Relaxed structures: P-3m1 ZrS2(0001) on I-42m Cu2CdSiTe4(001)

10 cells of ZrS2(0001) on 3 of Cu2CdSiTe4(001), with [1-100] along [100]; the film is strained by −0.2% and −3.9% in the plane and +2.6% along its normal. The learned potential PET-MAD placed the film on the substrate, for up to three pairs of terminations. DFT then relaxed up to 6 Å on each side of the interface, with the rest of the substrate held and the rest of the film rigid, and the same atoms of each slab alone.

The interface (12 Cd, 24 Cu, 80 S, 12 Si, 48 Te and 40 Zr atoms), relaxed in r2SCAN+rVV10:
216
Lattice="6.1193 0 0 0 18.3578 0 0 0 60.48" pbc="T T F"
Cu 3.054 0.032 7.873
Te 4.938 1.543 7.88
Te 1.202 4.6 7.877
Cu 3.054 6.152 7.873
Te 4.938 7.663 7.88
Te 1.202 10.719 7.877
Cu 3.054 12.271 7.873
Te 4.938 13.782 7.88
Te 1.202 16.838 7.877
Cd 3.054 3.055 9.417
Cd 3.054 9.174 9.417
Cd 3.054 15.294 9.417
Si 6.117 0.001 9.512
Si 6.117 6.121 9.512
Si 6.117 12.24 9.512
Te 1.423 1.406 11.086
Te 4.691 4.713 11.081
Te 1.423 7.525 11.086
Te 4.691 10.832 11.081
Te 1.423 13.644 11.086
Te 4.691 16.951 11.081
Cu 3.06 0 12.434
Cu 0 3.06 12.434
Cu 3.06 6.119 12.434
Cu 0 9.179 12.434
Cu 3.06 12.239 12.434
Cu 0 15.298 12.434
Te 4.465 1.655 13.79
Te 1.655 4.465 13.79
Te 4.465 7.774 13.79
Te 1.655 10.584 13.79
Te 4.465 13.893 13.79
Te 1.655 16.703 13.79
Cd 0 0 15.381
Si 3.06 3.06 15.381
Cd 0 6.119 15.381
Si 3.06 9.179 15.381
Cd 0 12.239 15.381
Si 3.06 15.298 15.381
Te 1.655 1.655 16.972
Te 4.465 4.465 16.972
Te 1.655 7.774 16.972
Te 4.465 10.584 16.972
Te 1.655 13.893 16.972
Te 4.465 16.703 16.972
Cu 3.06 0 18.328
Cu 0 3.06 18.328
Cu 3.06 6.119 18.328
Cu 0 9.179 18.328
Cu 3.06 12.239 18.328
Cu 0 15.298 18.328
Te 4.714 1.405 19.684
Te 1.405 4.714 19.684
Te 4.714 7.524 19.684
Te 1.405 10.834 19.684
Te 4.714 13.643 19.684
Te 1.405 16.953 19.684
Si 0 0 21.275
Cd 3.06 3.06 21.275
Si 0 6.119 21.275
Cd 3.06 9.179 21.275
Si 0 12.239 21.275
Cd 3.06 15.298 21.275
Te 1.405 1.405 22.866
Te 4.714 4.714 22.866
Te 1.405 7.524 22.866
Te 4.714 10.834 22.866
Te 1.405 13.643 22.866
Te 4.714 16.953 22.866
Cu 3.06 0 24.222
Cu 0 3.06 24.222
Cu 3.06 6.119 24.222
Cu 0 9.179 24.222
Cu 3.06 12.239 24.222
Cu 0 15.298 24.222
Te 4.466 1.648 25.562
Te 1.624 4.479 25.556
Te 4.489 7.761 25.562
Te 1.653 10.589 25.586
Te 4.494 13.866 25.58
Te 1.643 16.712 25.563
Si 3.029 3.05 27.127
Si 3.069 15.299 27.13
Cd 0.005 0.012 27.209
Cd 6.113 6.116 27.235
Si 3.082 9.17 27.153
Cd 6.116 12.209 27.258
Te 4.258 4.568 28.716
Te 1.865 7.627 28.734
Te 1.808 13.81 28.74
Te 4.336 16.802 28.727
Te 1.716 1.626 28.764
Te 4.414 10.557 28.811
Cu 6.102 15.273 29.626
Cu 0.064 3.289 29.674
Cu 6.024 8.839 29.707
S 6.054 4.105 31.816
S 6.006 7.875 31.801
S 6.036 0.457 31.881
S 3.004 2.3 31.917
S 2.993 5.978 31.858
S 2.953 9.681 31.914
S 6.023 11.511 31.908
S 6.026 15.15 31.893
S 2.977 16.982 31.934
S 2.976 13.323 31.958
Zr 0.918 5.984 33.281
Zr 3.946 7.828 33.345
Zr 3.986 0.47 33.395
Zr 0.94 2.297 33.38
Zr 3.976 4.145 33.378
Zr 0.909 9.668 33.392
Zr 3.971 11.492 33.423
Zr 0.921 13.319 33.427
Zr 3.964 15.16 33.428
Zr 0.923 17.002 33.397
S 4.994 2.325 34.848
S 1.906 4.179 34.81
S 4.999 5.992 34.792
S 1.885 7.786 34.808
S 1.913 0.482 34.865
S 4.96 9.626 34.857
S 1.893 11.473 34.887
S 4.973 13.323 34.894
S 1.896 15.166 34.884
S 4.982 16.999 34.877
S 5.949 0.474 37.808
S 2.89 2.31 37.808
S 5.949 4.146 37.808
S 2.89 5.981 37.808
S 5.949 7.817 37.808
S 2.89 9.653 37.808
S 5.949 11.489 37.808
S 2.89 13.324 37.808
S 5.949 15.16 37.808
S 2.89 16.996 37.808
Zr 3.894 0.474 39.286
Zr 0.834 2.31 39.286
Zr 3.894 4.146 39.286
Zr 0.834 5.982 39.286
Zr 3.894 7.817 39.286
Zr 0.834 9.653 39.286
Zr 3.894 11.489 39.286
Zr 0.834 13.325 39.286
Zr 3.894 15.161 39.286
Zr 0.834 16.997 39.286
S 1.833 0.475 40.764
S 4.893 2.311 40.764
S 1.833 4.147 40.764
S 4.893 5.982 40.764
S 1.833 7.818 40.764
S 4.893 9.654 40.764
S 1.833 11.49 40.764
S 4.893 13.325 40.764
S 1.833 15.161 40.764
S 4.893 16.997 40.764
S 5.949 0.474 43.815
S 2.89 2.31 43.815
S 5.949 4.146 43.815
S 2.89 5.981 43.815
S 5.949 7.817 43.815
S 2.89 9.653 43.815
S 5.949 11.489 43.815
S 2.89 13.324 43.815
S 5.949 15.16 43.815
S 2.89 16.996 43.815
Zr 3.894 0.474 45.293
Zr 0.834 2.31 45.293
Zr 3.894 4.146 45.293
Zr 0.834 5.982 45.293
Zr 3.894 7.817 45.293
Zr 0.834 9.653 45.293
Zr 3.894 11.489 45.293
Zr 0.834 13.325 45.293
Zr 3.894 15.161 45.293
Zr 0.834 16.997 45.293
S 1.833 0.475 46.77
S 4.893 2.311 46.77
S 1.833 4.147 46.77
S 4.893 5.982 46.77
S 1.833 7.818 46.77
S 4.893 9.654 46.77
S 1.833 11.49 46.77
S 4.893 13.325 46.77
S 1.833 15.161 46.77
S 4.893 16.997 46.77
S 5.891 0.475 49.714
S 2.832 2.311 49.714
S 5.891 4.146 49.714
S 2.832 5.982 49.714
S 5.891 7.818 49.714
S 2.832 9.654 49.714
S 5.891 11.49 49.714
S 2.832 13.325 49.714
S 5.891 15.161 49.714
S 2.832 16.997 49.714
Zr 3.833 0.468 51.185
Zr 0.774 2.304 51.185
Zr 3.833 4.139 51.185
Zr 0.774 5.975 51.185
Zr 3.833 7.811 51.185
Zr 0.774 9.647 51.185
Zr 3.833 11.482 51.185
Zr 0.774 13.318 51.185
Zr 3.833 15.154 51.185
Zr 0.774 16.99 51.185
S 1.776 0.476 52.662
S 4.835 2.312 52.662
S 1.776 4.147 52.662
S 4.835 5.983 52.662
S 1.776 7.819 52.662
S 4.835 9.655 52.662
S 1.776 11.491 52.662
S 4.835 13.326 52.662
S 1.776 15.162 52.662
S 4.835 16.998 52.662

The strained slab of P-3m1 ZrS2(0001) alone (80 S and 40 Zr atoms), relaxed in r2SCAN+rVV10:
120
Lattice="6.1193 0 0 0 18.3578 0 0 0 34.56" pbc="T T F"
S 6.042 0.466 6.901
S 2.981 2.303 6.902
S 6.04 4.138 6.901
S 2.981 5.973 6.901
S 6.041 7.81 6.9
S 2.981 9.646 6.901
S 6.041 11.482 6.9
S 2.982 13.318 6.9
S 6.042 15.153 6.901
S 2.981 16.988 6.901
Zr 3.98 0.466 8.374
Zr 0.92 2.301 8.376
Zr 3.98 4.137 8.378
Zr 0.92 5.973 8.374
Zr 3.979 7.809 8.375
Zr 0.92 9.645 8.376
Zr 3.98 11.48 8.375
Zr 0.921 13.316 8.374
Zr 3.981 15.152 8.375
Zr 0.921 16.988 8.378
S 1.922 0.467 9.851
S 4.981 2.302 9.851
S 1.92 4.139 9.851
S 4.981 5.975 9.851
S 1.921 7.81 9.85
S 4.981 9.646 9.851
S 1.921 11.481 9.85
S 4.982 13.317 9.85
S 1.922 15.152 9.851
S 4.981 16.989 9.851
S 5.961 0.459 12.788
S 2.901 2.295 12.788
S 5.961 4.131 12.788
S 2.901 5.966 12.788
S 5.961 7.802 12.788
S 2.901 9.638 12.788
S 5.961 11.474 12.788
S 2.901 13.309 12.788
S 5.961 15.145 12.788
S 2.901 16.981 12.788
Zr 3.905 0.459 14.266
Zr 0.846 2.295 14.266
Zr 3.905 4.131 14.266
Zr 0.846 5.967 14.266
Zr 3.905 7.803 14.266
Zr 0.846 9.638 14.266
Zr 3.905 11.474 14.266
Zr 0.846 13.31 14.266
Zr 3.905 15.146 14.266
Zr 0.846 16.982 14.266
S 1.845 0.46 15.743
S 4.905 2.296 15.743
S 1.845 4.132 15.743
S 4.905 5.967 15.743
S 1.845 7.803 15.743
S 4.905 9.639 15.743
S 1.845 11.475 15.743
S 4.905 13.31 15.743
S 1.845 15.146 15.743
S 4.905 16.982 15.743
S 5.961 0.459 18.794
S 2.901 2.295 18.794
S 5.961 4.131 18.794
S 2.901 5.966 18.794
S 5.961 7.802 18.794
S 2.901 9.638 18.794
S 5.961 11.474 18.794
S 2.901 13.309 18.794
S 5.961 15.145 18.794
S 2.901 16.981 18.794
Zr 3.905 0.459 20.273
Zr 0.846 2.295 20.273
Zr 3.905 4.131 20.273
Zr 0.846 5.967 20.273
Zr 3.905 7.803 20.273
Zr 0.846 9.638 20.273
Zr 3.905 11.474 20.273
Zr 0.846 13.31 20.273
Zr 3.905 15.146 20.273
Zr 0.846 16.982 20.273
S 1.845 0.46 21.75
S 4.905 2.296 21.75
S 1.845 4.132 21.75
S 4.905 5.967 21.75
S 1.845 7.803 21.75
S 4.905 9.639 21.75
S 1.845 11.475 21.75
S 4.905 13.31 21.75
S 1.845 15.146 21.75
S 4.905 16.982 21.75
S 5.903 0.46 24.694
S 2.843 2.296 24.694
S 5.903 4.131 24.694
S 2.843 5.967 24.694
S 5.903 7.803 24.694
S 2.843 9.639 24.694
S 5.903 11.475 24.694
S 2.843 13.31 24.694
S 5.903 15.146 24.694
S 2.843 16.982 24.694
Zr 3.845 0.453 26.165
Zr 0.786 2.288 26.165
Zr 3.845 4.124 26.165
Zr 0.786 5.96 26.165
Zr 3.845 7.796 26.165
Zr 0.786 9.632 26.165
Zr 3.845 11.467 26.165
Zr 0.786 13.303 26.165
Zr 3.845 15.139 26.165
Zr 0.786 16.975 26.165
S 1.788 0.461 27.642
S 4.847 2.297 27.642
S 1.788 4.133 27.642
S 4.847 5.968 27.642
S 1.788 7.804 27.642
S 4.847 9.64 27.642
S 1.788 11.476 27.642
S 4.847 13.311 27.642
S 1.788 15.147 27.642
S 4.847 16.983 27.642
